Relaxed surfaces of Y3VO6 (R-3)

Miller indices refer to the conventional cell with roughly a = 9.5 Å, c = 10.9 Å. A slab's termination, or an adsorbate's site, needn't be the most stable one. Unless it was free, the lattice is the bulk crystal's, which may come from another functional.

A (21-31) slab (72 O, 12 V and 36 Y atoms, net moment 24 μB), relaxed in r2SCAN:
120
Lattice="12.962 0 0 -0.9228 14.1842 0 0 0 24.1528" pbc="T T F"
V 11.629 13.87 7.771
O 9.929 13.531 8.145
O -0.555 12.288 8.161
O 3.351 13.872 8.214
O 9.375 10.013 8.344
O 3.034 10.36 8.325
O 6.409 12.36 8.37
O 0.531 1.05 8.454
O 4.87 4.547 8.628
O 8.764 6.099 8.629
O 11.382 4.666 8.667
O 2.419 6.212 8.662
O 5.591 7.951 8.726
O 11.915 7.871 8.796
Y 0.154 6.046 8.858
Y 6.533 5.96 8.859
Y 3.39 8.268 8.977
Y 7.315 10.499 8.966
Y 1.003 10.79 9.034
Y 4.246 12.162 9.033
Y 9.725 8.017 9.116
Y 7.839 13.906 9.121
Y 2.668 0.375 9.224
V 3.075 4.447 9.246
V 9.538 4.37 9.233
O 10.042 2.444 9.443
Y 12.264 2.754 9.369
Y 10.5 11.602 9.352
Y 5.779 2.58 9.469
O 6.979 0.811 9.587
O 3.493 2.407 9.606
O 1.028 4.116 9.745
O 7.462 4.043 9.785
O 1.417 8.83 10.065
O 8.432 11.971 10.209
O 1.819 12.34 10.187
O 7.835 8.72 10.331
O 5.493 10.318 10.262
O 12.067 10.342 10.277
V -0.538 8.434 10.591
V 5.951 8.405 10.698
O 6.251 6.435 10.986
O -0.18 6.481 10.973
O 4.009 8.033 11.098
O 9.802 4.542 11.208
O 3.3 4.553 11.231
O 10.456 8.13 11.215
O 10.838 12.741 11.341
O 4.257 12.844 11.296
O 9.05 0.212 11.363
O 12.178 2.046 11.44
O 2.473 0.427 11.484
O 5.6 2.174 11.635
Y 6.739 0.184 11.708
Y 9.871 2.268 11.701
Y 0.304 0.054 11.898
Y 3.392 2.388 11.934
Y 1.158 4.943 11.893
Y 7.641 4.899 11.889
V 2.318 12.633 12.076
V 8.799 12.633 12.076
Y 2.166 8.695 12.219
Y 4.401 6.139 12.26
Y 10.879 6.183 12.264
Y 5.254 11.028 12.255
Y 11.781 10.898 12.445
Y 8.65 8.815 12.452
O -0.042 8.909 12.518
O 6.342 9.036 12.713
O 3.085 10.655 12.668
O 9.47 10.87 12.79
O 6.759 12.526 12.812
O 8.064 2.952 12.938
O 2.258 6.529 12.921
O 8.719 6.54 12.945
O 0.379 12.423 12.857
O 1.549 3.049 13.055
O 5.738 4.601 13.179
O 12.269 4.647 13.167
V 12.569 2.677 13.455
V 6.097 2.648 13.561
O 10.685 2.362 13.822
O 6.453 0.741 13.876
O 0.065 0.765 13.891
O 9.165 13.296 13.943
O 2.816 12.926 13.965
O 4.141 2.253 14.087
O 4.531 6.966 14.408
O 11.058 7.039 14.368
O 2.065 8.675 14.546
O 11.541 10.272 14.565
Y -0.221 8.502 14.683
O 8.478 8.638 14.71
Y 6.256 8.329 14.784
Y 7.098 13.664 14.801
V 2.483 6.635 14.907
V 8.982 6.712 14.92
Y 2.89 10.708 14.929
Y 8.795 3.065 15.037
Y 9.759 11.361 15.032
Y 4.555 0.292 15.119
Y 0.389 13.104 15.12
Y 11.206 0.583 15.186
Y 2.168 2.814 15.176
Y 5.404 5.036 15.295
Y 11.987 5.122 15.294
O -0.032 3.131 15.427
O 6.606 3.211 15.357
O 3.139 4.87 15.49
O 9.756 4.984 15.524
O 7.138 6.416 15.486
O 0.689 6.535 15.525
O 5.027 10.033 15.698
O 2.524 0.722 15.828
O 9.145 1.07 15.809
O 11.188 12.907 15.783
O 1.285 11.395 15.939
O 7.669 11.736 16.008
O 5.19 12.979 15.992
V 5.969 11.397 16.382

A (21-31) slab with OH added as an adsorbate (1 H, 73 O, 12 V and 36 Y atoms, net moment 23 μB), relaxed in r2SCAN with the first 61 atoms held:
122
Lattice="12.962 0 0 -0.9228 14.1842 0 0 0 24.1528" pbc="T T F"
V 11.629 13.87 6.521
O -0.555 12.288 6.911
O 9.929 13.531 6.895
O 3.351 13.872 6.964
O 9.375 10.013 7.094
O 3.034 10.36 7.075
O 6.409 12.36 7.12
O 0.531 1.05 7.204
O 4.87 4.547 7.378
O 11.382 4.666 7.417
O 8.764 6.099 7.379
O 2.419 6.212 7.412
O 11.915 7.871 7.546
O 5.591 7.951 7.476
Y 0.154 6.046 7.608
Y 6.533 5.96 7.609
Y 3.39 8.268 7.727
Y 7.315 10.499 7.716
Y 1.003 10.79 7.784
Y 4.246 12.162 7.783
Y 9.725 8.017 7.866
Y 7.839 13.906 7.871
Y 2.668 0.375 7.974
V 3.075 4.447 7.996
V 9.538 4.37 7.983
Y 12.264 2.754 8.119
Y 10.5 11.602 8.102
O 10.042 2.444 8.193
Y 5.779 2.58 8.219
O 6.979 0.811 8.337
O 3.493 2.407 8.356
O 7.462 4.043 8.535
O 1.028 4.116 8.495
O 1.417 8.83 8.815
O 1.819 12.34 8.937
O 5.493 10.318 9.012
O 12.067 10.342 9.027
O 8.432 11.971 8.959
O 7.835 8.72 9.081
V -0.538 8.434 9.341
V 5.951 8.405 9.448
O 6.251 6.435 9.736
O -0.18 6.481 9.723
O 4.009 8.033 9.848
O 9.802 4.542 9.958
O 3.3 4.553 9.981
O 10.456 8.13 9.965
O 4.257 12.844 10.046
O 9.05 0.212 10.113
O 10.838 12.741 10.091
O 2.473 0.427 10.234
O 12.178 2.046 10.19
O 5.6 2.174 10.385
Y 6.739 0.184 10.458
Y 9.871 2.268 10.451
Y 0.304 0.054 10.648
Y 1.158 4.943 10.643
Y 7.641 4.899 10.639
Y 3.392 2.388 10.684
V 2.318 12.633 10.826
V 8.799 12.633 10.826
Y 2.152 8.693 10.949
Y 4.397 6.15 11.007
Y 10.919 6.178 10.976
Y 5.252 11.004 11.131
Y 8.655 8.849 11.167
Y 11.789 10.912 11.198
O -0.063 8.901 11.261
O 2.98 10.682 11.323
O 6.426 8.978 11.436
O 6.781 12.546 11.546
O 9.465 10.868 11.564
O 0.358 12.438 11.634
O 8.061 2.967 11.693
O 2.255 6.525 11.674
O 8.742 6.514 11.72
O 1.549 3.061 11.806
O 5.729 4.606 11.918
O 12.28 4.667 11.914
V 12.574 2.69 12.201
V 6.083 2.645 12.308
O 0.055 0.804 12.636
O 6.452 0.753 12.631
O 10.679 2.445 12.588
O 2.806 12.965 12.696
O 9.207 13.351 12.679
O 4.146 2.265 12.844
O 11.042 7.026 13.067
O 4.507 6.994 13.181
O 2.027 8.682 13.285
O 11.561 10.3 13.331
Y -0.243 8.502 13.418
O 8.584 8.471 13.521
O 5.068 10.418 13.492
V 8.929 6.707 13.56
Y 6.182 8.399 13.574
Y 2.84 10.767 13.566
Y 7.096 13.655 13.554
V 2.47 6.66 13.655
Y 8.761 3.083 13.788
Y 9.813 11.472 13.81
Y 4.589 0.265 13.9
Y 11.205 0.648 13.946
Y 2.177 2.821 13.927
Y 0.406 13.158 13.906
Y 5.372 5.032 14.022
Y 11.988 5.14 14.027
O 6.596 3.227 14.112
O 7.152 6.375 14.102
O -0.043 3.154 14.182
O 3.123 4.889 14.236
O 9.668 5.126 14.269
O 0.658 6.537 14.27
O 2.547 0.757 14.598
O 9.136 1.114 14.552
O 7.718 11.713 14.625
O 11.198 12.993 14.586
O 1.342 11.515 14.75
O 5.228 12.951 14.731
V 6.001 11.265 14.967
O 6.003 9.403 15.662
H 6.441 9.191 16.488

A (21-31) slab with OH added as an adsorbate (1 H, 73 O, 12 V and 36 Y atoms, net moment 21 μB), relaxed in r2SCAN with the first 61 atoms held:
122
Lattice="12.962 0 0 -0.9228 14.1842 0 0 0 24.1528" pbc="T T F"
V 11.629 13.87 6.521
O -0.555 12.288 6.911
O 9.929 13.531 6.895
O 3.351 13.872 6.964
O 9.375 10.013 7.094
O 3.034 10.36 7.075
O 6.409 12.36 7.12
O 0.531 1.05 7.204
O 4.87 4.547 7.378
O 11.382 4.666 7.417
O 8.764 6.099 7.379
O 2.419 6.212 7.412
O 11.915 7.871 7.546
O 5.591 7.951 7.476
Y 0.154 6.046 7.608
Y 6.533 5.96 7.609
Y 3.39 8.268 7.727
Y 7.315 10.499 7.716
Y 1.003 10.79 7.784
Y 4.246 12.162 7.783
Y 9.725 8.017 7.866
Y 7.839 13.906 7.871
Y 2.668 0.375 7.974
V 3.075 4.447 7.996
V 9.538 4.37 7.983
Y 12.264 2.754 8.119
Y 10.5 11.602 8.102
O 10.042 2.444 8.193
Y 5.779 2.58 8.219
O 6.979 0.811 8.337
O 3.493 2.407 8.356
O 7.462 4.043 8.535
O 1.028 4.116 8.495
O 1.417 8.83 8.815
O 1.819 12.34 8.937
O 5.493 10.318 9.012
O 12.067 10.342 9.027
O 8.432 11.971 8.959
O 7.835 8.72 9.081
V -0.538 8.434 9.341
V 5.951 8.405 9.448
O 6.251 6.435 9.736
O -0.18 6.481 9.723
O 4.009 8.033 9.848
O 9.802 4.542 9.958
O 3.3 4.553 9.981
O 10.456 8.13 9.965
O 4.257 12.844 10.046
O 9.05 0.212 10.113
O 10.838 12.741 10.091
O 2.473 0.427 10.234
O 12.178 2.046 10.19
O 5.6 2.174 10.385
Y 6.739 0.184 10.458
Y 9.871 2.268 10.451
Y 0.304 0.054 10.648
Y 1.158 4.943 10.643
Y 7.641 4.899 10.639
Y 3.392 2.388 10.684
V 2.318 12.633 10.826
V 8.799 12.633 10.826
Y 4.402 6.143 11.014
Y 10.878 6.181 11.012
Y 2.162 8.692 10.965
Y 5.248 11.023 11.017
Y 8.652 8.812 11.194
Y 11.784 10.902 11.197
O -0.046 8.908 11.266
O 3.065 10.66 11.394
O 6.35 9.032 11.452
O 9.476 10.866 11.537
O 0.381 12.425 11.622
O 6.756 12.526 11.551
O 8.061 2.95 11.688
O 2.259 6.529 11.674
O 8.719 6.541 11.694
O 1.548 3.048 11.807
O 5.739 4.606 11.933
O 12.266 4.644 11.915
V 12.567 2.674 12.209
V 6.094 2.65 12.316
O 6.447 0.737 12.635
O 0.052 0.762 12.644
O 10.683 2.358 12.578
O 2.845 12.934 12.7
O 9.156 13.277 12.697
O 4.14 2.249 12.837
O 11.056 7.038 13.115
O 4.537 6.994 13.161
O 2.054 8.686 13.297
O 11.549 10.276 13.322
Y -0.228 8.492 13.427
Y 6.266 8.377 13.532
O 8.496 8.661 13.456
Y 7.089 13.64 13.543
V 2.487 6.646 13.658
V 8.981 6.721 13.67
Y 2.884 10.726 13.652
Y 8.792 3.057 13.787
Y 9.738 11.326 13.777
Y 4.543 0.299 13.87
Y 11.188 0.563 13.932
Y 2.172 2.831 13.927
Y 0.37 13.111 13.889
Y 5.419 5.064 14.046
Y 11.983 5.12 14.042
O 6.602 3.222 14.108
O -0.025 3.14 14.179
O 3.152 4.884 14.236
O 7.142 6.447 14.237
O 9.749 4.983 14.264
O 0.689 6.532 14.268
O 5.065 10.179 14.255
O 11.168 12.89 14.538
O 2.518 0.734 14.573
O 9.13 1.053 14.552
O 1.337 11.462 14.734
O 7.595 11.697 14.691
O 5.203 12.95 14.762
V 5.942 11.411 15.267
O 5.895 10.847 16.976
H 5.228 11.146 17.601

A (21-31) slab (72 O, 12 V and 36 Y atoms, net moment 22 μB), relaxed in r2SCAN with the first 61 atoms held:
120
Lattice="12.962 0 0 -0.9228 14.1842 0 0 0 24.1528" pbc="T T F"
V 11.629 13.87 6.521
O -0.555 12.288 6.911
O 9.929 13.531 6.895
O 3.351 13.872 6.964
O 9.375 10.013 7.094
O 3.034 10.36 7.075
O 6.409 12.36 7.12
O 0.531 1.05 7.204
O 4.87 4.547 7.378
O 11.382 4.666 7.417
O 8.764 6.099 7.379
O 2.419 6.212 7.412
O 11.915 7.871 7.546
O 5.591 7.951 7.476
Y 0.154 6.046 7.608
Y 6.533 5.96 7.609
Y 3.39 8.268 7.727
Y 7.315 10.499 7.716
Y 1.003 10.79 7.784
Y 4.246 12.162 7.783
Y 9.725 8.017 7.866
Y 7.839 13.906 7.871
Y 2.668 0.375 7.974
V 3.075 4.447 7.996
V 9.538 4.37 7.983
Y 12.264 2.754 8.119
Y 10.5 11.602 8.102
O 10.042 2.444 8.193
Y 5.779 2.58 8.219
O 6.979 0.811 8.337
O 3.493 2.407 8.356
O 7.462 4.043 8.535
O 1.028 4.116 8.495
O 1.417 8.83 8.815
O 1.819 12.34 8.937
O 5.493 10.318 9.012
O 12.067 10.342 9.027
O 8.432 11.971 8.959
O 7.835 8.72 9.081
V -0.538 8.434 9.341
V 5.951 8.405 9.448
O 6.251 6.435 9.736
O -0.18 6.481 9.723
O 4.009 8.033 9.848
O 9.802 4.542 9.958
O 3.3 4.553 9.981
O 10.456 8.13 9.965
O 4.257 12.844 10.046
O 9.05 0.212 10.113
O 10.838 12.741 10.091
O 2.473 0.427 10.234
O 12.178 2.046 10.19
O 5.6 2.174 10.385
Y 6.739 0.184 10.458
Y 9.871 2.268 10.451
Y 0.304 0.054 10.648
Y 1.158 4.943 10.643
Y 7.641 4.899 10.639
Y 3.392 2.388 10.684
V 2.318 12.633 10.826
V 8.799 12.633 10.826
Y 4.402 6.14 11.011
Y 10.879 6.183 11.014
Y 2.166 8.692 10.966
Y 5.256 11.028 11.013
Y 8.649 8.813 11.2
Y 11.781 10.898 11.194
O -0.042 8.909 11.268
O 3.079 10.655 11.413
O 6.343 9.034 11.464
O 9.47 10.869 11.539
O 6.764 12.533 11.546
O 0.38 12.424 11.609
O 8.062 2.949 11.688
O 2.26 6.527 11.671
O 8.72 6.54 11.694
O 1.547 3.047 11.805
O 5.738 4.6 11.93
O 12.267 4.645 11.916
V 12.566 2.675 12.206
V 6.095 2.647 12.313
O 6.446 0.733 12.63
O 0.057 0.761 12.642
O 10.683 2.358 12.574
O 2.827 12.924 12.721
O 9.156 13.286 12.699
O 4.137 2.255 12.839
O 11.058 7.039 13.119
O 4.534 6.97 13.16
O 2.065 8.67 13.292
O 11.536 10.267 13.312
Y -0.219 8.502 13.435
Y 6.261 8.335 13.539
O 8.485 8.643 13.458
Y 7.094 13.661 13.536
V 2.484 6.635 13.656
V 8.985 6.714 13.669
Y 2.875 10.704 13.671
Y 8.793 3.062 13.787
Y 9.753 11.34 13.781
Y 4.538 0.304 13.876
Y 11.198 0.573 13.936
Y 2.164 2.821 13.927
Y 0.376 13.101 13.872
Y 5.407 5.04 14.046
Y 11.986 5.122 14.044
O 6.603 3.21 14.106
O -0.034 3.134 14.177
O 3.142 4.872 14.24
O 7.142 6.42 14.232
O 9.754 4.981 14.268
O 0.689 6.533 14.271
O 5.025 10.054 14.422
O 11.178 12.896 14.531
O 2.511 0.725 14.575
O 9.136 1.06 14.551
O 1.259 11.379 14.672
O 7.649 11.703 14.766
O 5.171 13.019 14.833
V 5.942 11.446 15.04

A (21-31) slab with H2O added as an adsorbate (2 H, 73 O, 12 V and 36 Y atoms, net moment 24 μB), relaxed in r2SCAN+U with the first 39 atoms held:
123
Lattice="12.9719 0 0 -0.8987 14.2042 0 0 0 24.1556" pbc="T T F"
V 11.684 13.885 6.513
O -0.531 12.286 6.897
O 9.977 13.556 6.903
O 3.393 13.917 6.989
O 9.409 10.036 7.111
O 3.047 10.378 7.079
O 6.458 12.422 7.116
O 0.545 1.055 7.206
O 4.879 4.535 7.38
O 11.396 4.643 7.413
O 8.774 6.103 7.388
O 2.407 6.22 7.421
Y 6.545 5.931 7.636
Y 0.14 6.036 7.614
O 5.572 7.94 7.552
O 11.926 7.869 7.555
Y 3.361 8.279 7.741
Y 7.359 10.574 7.749
Y 1.026 10.818 7.799
Y 4.292 12.186 7.782
Y 9.734 8.029 7.872
Y 7.896 13.969 7.883
Y 2.676 0.379 7.995
V 3.073 4.441 8.005
V 9.539 4.353 7.982
Y 12.279 2.743 8.135
Y 10.541 11.625 8.105
O 10.053 2.418 8.207
Y 5.778 2.571 8.23
O 6.995 0.821 8.356
O 3.492 2.414 8.374
O 7.486 4.026 8.53
O 1.03 4.116 8.51
O 1.436 8.851 8.832
O 1.829 12.374 8.948
O 5.516 10.409 8.986
O 12.097 10.359 9.041
O 8.482 12.023 8.963
O 7.854 8.75 9.082
V -0.527 8.446 9.362
V 5.959 8.41 9.428
O 6.277 6.389 9.742
O -0.18 6.481 9.732
O 4.025 8.065 9.857
O 9.821 4.543 9.964
O 3.306 4.564 9.993
O 10.469 8.129 9.972
O 9.06 0.224 10.137
O 10.879 12.768 10.099
O 4.267 12.88 10.071
O 12.195 2.039 10.207
O 2.476 0.435 10.258
O 5.601 2.172 10.397
Y 6.75 0.185 10.468
Y 9.887 2.271 10.473
Y 0.303 0.054 10.658
Y 3.393 2.4 10.7
Y 7.665 4.904 10.654
Y 1.166 4.964 10.659
V 2.339 12.664 10.839
V 8.837 12.654 10.84
Y 4.426 6.145 11.006
Y 10.892 6.189 11.029
Y 2.169 8.707 10.996
Y 5.28 11.045 10.984
Y 8.676 8.829 11.193
Y 11.822 10.915 11.202
O -0.025 8.924 11.278
O 6.342 9.02 11.416
O 3.111 10.677 11.44
O 9.493 10.886 11.539
O 0.406 12.453 11.627
O 6.785 12.537 11.568
O 8.082 2.952 11.705
O 2.281 6.545 11.672
O 8.736 6.547 11.705
O 1.56 3.07 11.829
O 5.755 4.606 11.945
O 12.28 4.649 11.927
V 12.593 2.681 12.223
V 6.105 2.652 12.322
O 6.454 0.735 12.637
O 10.704 2.359 12.596
O 0.074 0.758 12.661
O 9.198 13.308 12.718
O 4.14 2.249 12.848
O 2.791 12.932 12.777
O 4.553 6.979 13.152
O 11.046 7.041 13.156
O 2.09 8.708 13.323
O 11.58 10.331 13.284
O 8.486 8.663 13.445
Y 6.274 8.339 13.512
Y -0.238 8.51 13.535
Y 7.126 13.679 13.56
V 2.502 6.652 13.66
V 9.015 6.735 13.689
Y 2.92 10.727 13.669
Y 8.804 3.064 13.806
Y 9.808 11.373 13.796
Y 4.557 0.297 13.881
Y 2.191 2.846 13.95
Y 0.414 13.172 13.865
Y 11.206 0.577 13.951
O 6.614 3.218 14.124
Y 5.436 5.06 14.06
Y 11.998 5.117 14.058
O -0.01 3.142 14.199
O 0.706 6.506 14.247
O 3.177 4.886 14.262
O 9.762 4.975 14.289
O 7.148 6.452 14.262
O 5.033 10.059 14.405
O 11.246 12.938 14.548
O 2.528 0.737 14.597
O 9.147 1.061 14.573
O 5.207 12.998 14.748
O 1.298 11.421 14.789
O 7.699 11.752 14.775
V 5.996 11.411 15.127
H 0.583 10.426 15.332
O 0.035 9.495 15.636
H 0.571 9.063 16.307

A (21-31) slab with H2O added as an adsorbate (2 H, 73 O, 12 V and 36 Y atoms, net moment 24 μB), relaxed in r2SCAN+U with the first 39 atoms held:
123
Lattice="12.9719 0 0 -0.8987 14.2042 0 0 0 24.1556" pbc="T T F"
V 11.684 13.885 6.513
O -0.531 12.286 6.897
O 9.977 13.556 6.903
O 3.393 13.917 6.989
O 9.409 10.036 7.111
O 3.047 10.378 7.079
O 6.458 12.422 7.116
O 0.545 1.055 7.206
O 4.879 4.535 7.38
O 11.396 4.643 7.413
O 8.774 6.103 7.388
O 2.407 6.22 7.421
Y 6.545 5.931 7.636
Y 0.14 6.036 7.614
O 5.572 7.94 7.552
O 11.926 7.869 7.555
Y 3.361 8.279 7.741
Y 7.359 10.574 7.749
Y 1.026 10.818 7.799
Y 4.292 12.186 7.782
Y 9.734 8.029 7.872
Y 7.896 13.969 7.883
Y 2.676 0.379 7.995
V 3.073 4.441 8.005
V 9.539 4.353 7.982
Y 12.279 2.743 8.135
Y 10.541 11.625 8.105
O 10.053 2.418 8.207
Y 5.778 2.571 8.23
O 6.995 0.821 8.356
O 3.492 2.414 8.374
O 7.486 4.026 8.53
O 1.03 4.116 8.51
O 1.436 8.851 8.832
O 1.829 12.374 8.948
O 5.516 10.409 8.986
O 12.097 10.359 9.041
O 8.482 12.023 8.963
O 7.854 8.75 9.082
V -0.531 8.446 9.345
V 5.961 8.416 9.416
O 6.265 6.378 9.735
O -0.177 6.486 9.73
O 4.016 8.071 9.86
O 9.811 4.527 9.96
O 3.307 4.584 9.996
O 10.478 8.113 9.959
O 9.074 0.229 10.129
O 10.878 12.761 10.093
O 4.239 12.885 10.134
O 12.192 2.041 10.205
O 2.465 0.447 10.257
O 5.604 2.201 10.398
Y 6.742 0.18 10.47
Y 9.885 2.27 10.475
Y 0.29 0.061 10.623
Y 7.649 4.897 10.649
Y 3.392 2.411 10.694
Y 1.175 4.979 10.658
V 2.342 12.656 10.841
V 8.821 12.66 10.825
Y 4.426 6.171 11.016
Y 10.881 6.157 10.997
Y 2.184 8.74 10.977
Y 5.284 11.018 11.106
Y 8.69 8.807 11.161
Y 11.802 10.928 11.222
O -0.035 8.932 11.259
O 6.391 8.943 11.343
O 3.039 10.71 11.422
O 9.505 10.872 11.531
O 6.796 12.57 11.523
O 0.368 12.468 11.623
O 8.086 2.956 11.714
O 8.735 6.536 11.69
O 2.266 6.572 11.695
O 1.561 3.086 11.827
O 12.282 4.647 11.917
O 5.755 4.636 11.958
V 12.598 2.689 12.226
V 6.104 2.67 12.327
O 0.073 0.758 12.648
O 6.437 0.75 12.625
O 10.715 2.355 12.605
O 9.185 13.273 12.713
O 4.136 2.284 12.839
O 2.695 12.923 12.86
O 11.052 7.022 13.097
O 4.545 7.051 13.165
O 2.042 8.745 13.343
Y -0.256 8.45 13.376
Y 6.278 8.46 13.44
O 8.519 8.701 13.419
O 11.565 10.251 13.365
O 5.197 10.452 13.439
Y 7.108 13.65 13.564
V 2.509 6.692 13.681
V 8.985 6.745 13.669
Y 2.959 10.714 13.696
Y 8.805 3.057 13.81
Y 9.69 11.3 13.767
Y 0.406 13.305 13.779
Y 4.548 0.33 13.873
Y 11.179 0.526 13.924
Y 2.211 2.913 13.949
Y 11.99 5.122 14.049
O 6.614 3.257 14.126
Y 5.464 5.124 14.062
O 0.016 3.178 14.194
O 3.195 4.943 14.274
O 9.754 4.991 14.279
O 0.686 6.542 14.271
O 7.153 6.518 14.251
O 11.265 12.905 14.508
O 2.513 0.805 14.592
O 9.146 1.046 14.563
O 7.571 11.664 14.65
O 5.21 13.169 14.806
O 1.252 11.524 14.904
V 5.743 11.462 15.04
H 0.615 11.14 15.508
O 4.217 10.435 15.756
H 3.869 10.601 16.635

A (21-31) slab with NH3 added as an adsorbate (3 H, 1 N, 72 O, 12 V and 36 Y atoms, net moment 24 μB), relaxed in r2SCAN+U with the first 39 atoms held:
124
Lattice="12.9719 0 0 -0.8987 14.2042 0 0 0 24.1556" pbc="T T F"
V 11.684 13.885 6.513
O -0.531 12.286 6.897
O 9.977 13.556 6.903
O 3.393 13.917 6.989
O 9.409 10.036 7.111
O 3.047 10.378 7.079
O 6.458 12.422 7.116
O 0.545 1.055 7.206
O 4.879 4.535 7.38
O 11.396 4.643 7.413
O 8.774 6.103 7.388
O 2.407 6.22 7.421
Y 6.545 5.931 7.636
Y 0.14 6.036 7.614
O 5.572 7.94 7.552
O 11.926 7.869 7.555
Y 3.361 8.279 7.741
Y 7.359 10.574 7.749
Y 1.026 10.818 7.799
Y 4.292 12.186 7.782
Y 9.734 8.029 7.872
Y 7.896 13.969 7.883
Y 2.676 0.379 7.995
V 3.073 4.441 8.005
V 9.539 4.353 7.982
Y 12.279 2.743 8.135
Y 10.541 11.625 8.105
O 10.053 2.418 8.207
Y 5.778 2.571 8.23
O 6.995 0.821 8.356
O 3.492 2.414 8.374
O 7.486 4.026 8.53
O 1.03 4.116 8.51
O 1.436 8.851 8.832
O 1.829 12.374 8.948
O 5.516 10.409 8.986
O 12.097 10.359 9.041
O 8.482 12.023 8.963
O 7.854 8.75 9.082
V -0.525 8.447 9.367
V 5.959 8.409 9.427
O 6.279 6.389 9.741
O -0.179 6.479 9.732
O 4.025 8.069 9.858
O 9.821 4.544 9.965
O 3.305 4.563 9.993
O 10.468 8.129 9.971
O 9.057 0.222 10.139
O 10.874 12.768 10.096
O 4.26 12.878 10.088
O 12.195 2.04 10.209
O 2.477 0.432 10.257
O 5.597 2.166 10.396
Y 6.749 0.186 10.468
Y 9.883 2.274 10.472
Y 0.295 0.052 10.641
Y 3.389 2.402 10.697
Y 7.667 4.906 10.655
Y 1.163 4.967 10.663
V 2.336 12.663 10.838
V 8.838 12.651 10.839
Y 4.428 6.148 11.005
Y 10.893 6.194 11.034
Y 2.153 8.701 11.002
Y 5.288 11.035 10.989
Y 8.678 8.825 11.189
Y 11.828 10.9 11.206
O -0.026 8.93 11.268
O 6.348 9.018 11.409
O 3.119 10.673 11.455
O 9.495 10.885 11.539
O 0.403 12.458 11.616
O 6.784 12.535 11.572
O 8.075 2.946 11.701
O 2.289 6.548 11.667
O 8.734 6.549 11.706
O 1.558 3.067 11.829
O 5.758 4.603 11.944
O 12.27 4.641 11.926
V 12.59 2.682 12.221
V 6.099 2.651 12.321
O 6.445 0.728 12.639
O 10.698 2.346 12.593
O 0.074 0.738 12.655
O 9.192 13.302 12.722
O 4.135 2.244 12.842
O 2.745 12.914 12.814
O 4.564 6.983 13.146
O 11.033 7.03 13.161
O 2.094 8.717 13.342
O 11.591 10.348 13.286
O 8.491 8.674 13.441
Y 6.282 8.344 13.509
Y -0.25 8.509 13.635
Y 7.122 13.68 13.557
V 2.513 6.65 13.656
V 9.03 6.742 13.693
Y 2.941 10.7 13.659
Y 8.798 3.061 13.802
Y 9.815 11.361 13.784
Y 0.395 13.226 13.821
Y 4.543 0.298 13.878
Y 11.199 0.577 13.949
Y 2.193 2.868 13.947
O 6.609 3.213 14.122
Y 5.45 5.069 14.061
Y 11.989 5.115 14.061
O -0.016 3.131 14.188
O 0.724 6.459 14.197
O 3.198 4.883 14.258
O 9.75 4.966 14.282
O 7.153 6.461 14.268
O 5.039 10.095 14.334
O 11.258 12.945 14.546
O 2.512 0.749 14.586
O 9.139 1.054 14.573
O 7.713 11.743 14.802
O 5.173 12.993 14.755
O 1.304 11.457 14.853
V 6.01 11.435 15.116
H 0.768 10.725 15.301
N -0.182 9.27 15.788
H 12.089 9.843 16.246
H 0.272 8.761 16.539
